Relaxed surfaces of Sr2BeAl (R3m)

Miller indices refer to the conventional cell with roughly a = 4.2 Å, c = 25.0 Å. A slab's termination, or an adsorbate's site, needn't be the most stable one. Unless it was free, the lattice is the bulk crystal's, which may come from another functional.

A (0001) slab (2 Al, 2 Be and 4 Sr atoms, net moment 0.5 μB), relaxed in r2SCAN+rVV10 with the first 2 atoms held:
8
Lattice="4.3239 0 0 -2.1619 3.7446 0 0 0 27.9844" pbc="T T F"
Sr 0 0 12.033
Sr 0 2.496 15.951
Sr 0 0 7.807
Be 2.162 1.248 9.821
Al 0 2.496 9.877
Be 0 0 18.114
Al 2.162 1.248 18.117
Sr 0 2.496 20.166
